Relaxed structures: C2/m MgV2O6(10-1) on C2/c Y2SiO5(20-1)

2 cells of MgV2O6(10-1) on 1 of Y2SiO5(20-1), with [010] along [010]; the film is strained by −0.2% and −3.4% in the plane and +2.7% along its normal. The learned potential PET-MAD placed the film on the substrate, for up to three pairs of terminations. DFT then relaxed up to 6 Å on each side of the interface, with the rest of the substrate held and the rest of the film rigid, and the same atoms of each slab alone.

The interface (12 Mg, 132 O, 12 Si, 24 V and 24 Y atoms), relaxed in r2SCAN+rVV10:
204
Lattice="6.704 0 0 -3.352 8.9375 0 0 0 53.76" pbc="T T F"
O 3.131 0.918 6.932
O 0.349 5.807 7.483
Y -1.746 5.235 7.87
O -1.769 7.508 7.888
O 3.585 3.387 7.965
Si 2.755 1.951 8.084
Y 0.362 7.988 8.059
O 2.525 8.719 8.307
O 1.224 2.347 8.556
O 3.182 6.132 8.902
Si 3.66 7.705 8.879
Y 5.622 1.935 8.951
Y 1.448 4.76 9.038
O 3.427 1.187 9.415
O -0.762 4.146 9.42
O 0.807 6.858 10.036
O -2.512 8.215 10.322
O -0.612 1.834 10.985
Y 1.714 1.258 11.129
O 1.453 3.858 11.309
Si 0.591 7.222 11.589
Y -0.814 4.036 11.655
O 3.839 4.965 11.756
O -0.071 8.68 11.865
O 3.361 2.421 12.212
O -0.438 6.15 12.242
Si 2.741 3.924 12.346
Y -2.503 7.116 12.331
O 1.938 7.293 12.541
Y 5.062 0.92 12.733
O 0.649 0.375 12.941
O -0.982 2.968 13.606
O 2.37 4.363 13.853
O 4.001 6.956 14.518
Y 1.71 6.412 14.726
O 5.29 0.038 14.918
Y 0.849 0.216 15.128
Si -0.611 3.407 15.113
O 2.914 1.182 15.217
O 0.008 4.911 15.247
O 0.438 2.356 15.782
O -0.008 7.564 15.751
Si 3.963 0.131 15.885
Y 2.503 3.322 15.87
O 4.766 3.5 16.08
Y -1.71 6.064 16.272
O 2.703 5.519 16.48
O -2.37 8.112 17.145
O 4.334 0.57 17.393
O 2.703 3.162 18.057
Y 4.994 2.618 18.265
O -1.938 5.182 18.457
Y 2.503 5.36 18.668
Si -2.741 8.551 18.653
O -0.008 1.117 18.786
O 0.438 6.325 18.756
O 0.009 3.771 19.291
O 2.914 7.5 19.321
Si -0.611 5.274 19.424
Y 0.849 8.466 19.409
O -1.414 8.643 19.619
Y 1.71 2.27 19.811
O 4.001 1.725 20.02
O 2.37 4.318 20.684
O -0.982 5.713 20.932
O 0.649 8.306 21.597
Y -1.642 7.761 21.805
O 1.938 1.388 21.997
Y 4.228 1.544 22.195
O -0.408 2.577 22.208
Si 2.773 4.758 22.183
O 3.367 6.269 22.29
O 6.599 0.04 22.638
O 3.855 3.719 22.802
Si 0.581 1.491 22.909
Y -0.805 4.649 22.905
O 1.47 4.834 23.2
Y 1.699 7.43 23.37
O -0.634 6.831 23.547
O 4.234 0.453 24.202
O 0.814 1.872 24.461
O 3.575 7.653 25.128
O -0.637 4.524 25.196
Y 1.611 3.996 25.373
O 3.279 2.547 25.563
Y -0.994 6.713 25.611
Si 3.782 0.992 25.658
O 1.256 6.557 25.667
O 3.431 5.293 26.162
Si 2.749 6.782 26.272
O -0.678 8.9 26.301
Y 0.506 0.662 26.385
O 5.091 1.222 26.603
Y 4.919 3.519 26.759
O 0.794 2.768 27.046
O 2.986 7.722 27.56
O 1.133 4.873 28.269
O -1.828 5.259 28.275
O 3.136 2.849 28.506
V 1.26 2.7 28.837
O -0.799 2.82 28.849
O 1.24 1.003 28.99
O 0.89 7.231 29.327
Mg 2.677 8.29 29.481
V 4.457 2.449 29.624
O -2.093 7.444 29.62
V 1.107 5.609 29.735
Mg -0.537 8.633 29.738
V -2.128 5.791 29.812
O 4.483 0.776 29.913
O 2.841 5.572 30.239
O 1.246 3.361 30.418
O -0.523 5.348 30.508
O 4.353 3.434 30.951
O 2.834 8.236 31.593
O -0.55 8.194 31.693
O -2.215 6.125 32.012
O 1.166 6.172 31.977
O -0.504 1.784 32.503
O 2.778 1.761 32.54
V -0.514 5.94 32.62
V 2.814 5.951 32.63
Mg 1.149 3.071 32.676
Mg 4.491 3.087 32.881
V 6.176 0.185 32.992
V 2.81 0.18 33.067
O -0.484 4.335 33.084
O 2.769 4.337 33.07
O 1.156 8.909 33.644
O -2.226 8.876 33.666
O -0.532 6.809 34.038
O 2.82 6.809 34.038
O 1.145 2.72 34.828
O 4.497 2.72 34.828
O 2.82 0.653 35.201
O 6.172 0.653 35.201
V 1.143 0.415 35.825
V 4.495 0.415 35.825
O 1.145 5.155 35.773
O 4.497 5.155 35.773
Mg -0.531 6.461 36.042
Mg 2.821 6.461 36.042
V 1.145 3.568 36.26
V 4.497 3.568 36.26
O -2.207 7.763 36.305
O 1.145 7.763 36.305
O -0.531 3.331 36.883
O 2.821 3.331 36.883
O 1.144 1.259 37.259
O 4.496 1.259 37.259
O -0.531 6.107 38.048
O 2.821 6.107 38.048
O 1.144 4.04 38.421
O 4.496 4.04 38.421
V -0.533 3.802 39.045
V 2.819 3.802 39.045
O -0.531 8.542 38.994
O 2.821 8.542 38.994
Mg 1.145 0.91 39.263
Mg 4.497 0.91 39.263
O -0.531 2.212 39.525
O 2.821 2.212 39.525
V -0.531 6.955 39.481
V 2.821 6.955 39.481
O -2.207 6.718 40.104
O 1.145 6.718 40.104
O -0.532 4.646 40.479
O 2.82 4.646 40.479
O 1.145 0.556 41.268
O 4.497 0.556 41.268
O -0.532 7.427 41.642
O 2.82 7.427 41.642
O 1.144 3.023 42.255
O 4.496 3.023 42.255
V -2.209 7.188 42.255
V 1.143 7.188 42.255
Mg -0.534 4.291 42.502
Mg 2.817 4.291 42.502
V 1.142 1.41 42.698
V 4.494 1.41 42.698
O 1.144 5.594 42.728
O 4.496 5.594 42.728
O 2.819 1.168 43.306
O 6.171 1.168 43.306
O -2.207 8.062 43.667
O 1.145 8.062 43.667
O -0.533 4.058 44.533
O 2.819 4.058 44.533
O 1.143 1.853 44.864
O 4.495 1.853 44.864
V -0.533 1.661 45.531
V 2.819 1.661 45.531
Mg -2.211 7.729 45.635
Mg 1.141 7.729 45.635
O -0.53 6.448 45.758
O 2.822 6.448 45.758
V -0.533 4.745 46.031
V 2.819 4.745 46.031
O 2.819 0.05 46.075
O 6.171 0.05 46.075
O 1.143 4.672 46.704
O 4.495 4.672 46.704
O -0.531 2.638 46.825
O 2.821 2.638 46.825

The strained slab of C2/m MgV2O6(10-1) alone (12 Mg, 72 O and 24 V atoms), relaxed in r2SCAN+rVV10:
108
Lattice="6.704 0 0 -3.352 8.9375 0 0 0 32" pbc="T T F"
O 1.147 4.725 6.844
O 4.5 4.725 6.844
O -0.528 2.696 6.953
O 2.824 2.696 6.953
V 1.149 2.621 7.63
V 4.501 2.621 7.63
O -2.204 7.322 7.579
O 1.148 7.322 7.579
O 1.148 0.919 7.91
O 4.499 0.918 7.911
Mg -0.529 8.589 8.016
Mg 2.823 8.589 8.016
V 1.148 5.713 8.132
V 4.5 5.713 8.132
O -0.528 5.505 8.796
O 2.824 5.505 8.796
O 1.148 3.302 9.129
O 4.5 3.302 9.129
O -0.528 8.225 9.979
O 2.824 8.225 9.979
O -2.204 6.176 10.341
O 1.148 6.176 10.34
O -0.528 1.761 10.913
O 2.824 1.761 10.914
V -0.528 5.94 10.958
V 2.824 5.94 10.958
Mg 1.148 3.058 11.158
Mg 4.5 3.058 11.158
V 2.824 0.166 11.391
V 6.176 0.166 11.391
O -0.528 4.33 11.407
O 2.824 4.33 11.407
O -2.204 8.87 12.01
O 1.148 8.87 12.01
O -0.528 6.804 12.382
O 2.824 6.804 12.382
O 1.149 2.715 13.171
O 4.5 2.715 13.171
O 2.823 0.648 13.544
O 6.175 0.648 13.544
O 1.149 5.15 14.117
O 4.501 5.15 14.117
V 1.147 0.41 14.168
V 4.499 0.41 14.168
Mg -0.527 6.455 14.386
Mg 2.825 6.455 14.386
V 1.148 3.562 14.604
V 4.5 3.562 14.604
O -2.204 7.757 14.648
O 1.148 7.757 14.648
O -0.527 3.325 15.227
O 2.825 3.325 15.227
O 1.148 1.253 15.602
O 4.5 1.253 15.602
O -0.527 6.102 16.391
O 2.824 6.102 16.391
O 1.147 4.035 16.765
O 4.499 4.035 16.765
O -0.527 8.537 17.337
O 2.825 8.537 17.337
V -0.529 3.797 17.389
V 2.823 3.797 17.389
Mg 1.149 0.905 17.606
Mg 4.501 0.905 17.606
V -0.528 6.949 17.824
V 2.824 6.949 17.824
O -0.528 2.207 17.869
O 2.824 2.207 17.869
O -2.203 6.712 18.447
O 1.149 6.712 18.447
O -0.528 4.64 18.823
O 2.824 4.64 18.823
O 1.149 0.551 19.612
O 4.5 0.551 19.612
O -0.529 7.422 19.985
O 2.823 7.422 19.985
O 1.148 3.018 20.599
O 4.5 3.018 20.599
V -2.205 7.183 20.598
V 1.147 7.183 20.598
Mg -0.531 4.286 20.845
Mg 2.821 4.286 20.845
V 1.146 1.405 21.041
V 4.498 1.405 21.041
O 1.147 5.589 21.071
O 4.499 5.589 21.071
O 2.823 1.162 21.65
O 6.175 1.162 21.65
O -2.203 8.057 22.011
O 1.149 8.057 22.011
O -0.53 4.053 22.876
O 2.822 4.053 22.876
O 1.146 1.848 23.208
O 4.498 1.848 23.208
V -0.53 1.656 23.874
V 2.822 1.656 23.874
Mg -2.207 7.723 23.978
Mg 1.145 7.723 23.978
O -0.527 6.443 24.102
O 2.825 6.443 24.102
O 2.823 0.044 24.418
O 6.175 0.044 24.418
V -0.53 4.74 24.375
V 2.822 4.74 24.375
O 1.146 4.667 25.048
O 4.498 4.667 25.048
O -0.527 2.632 25.168
O 2.825 2.632 25.168
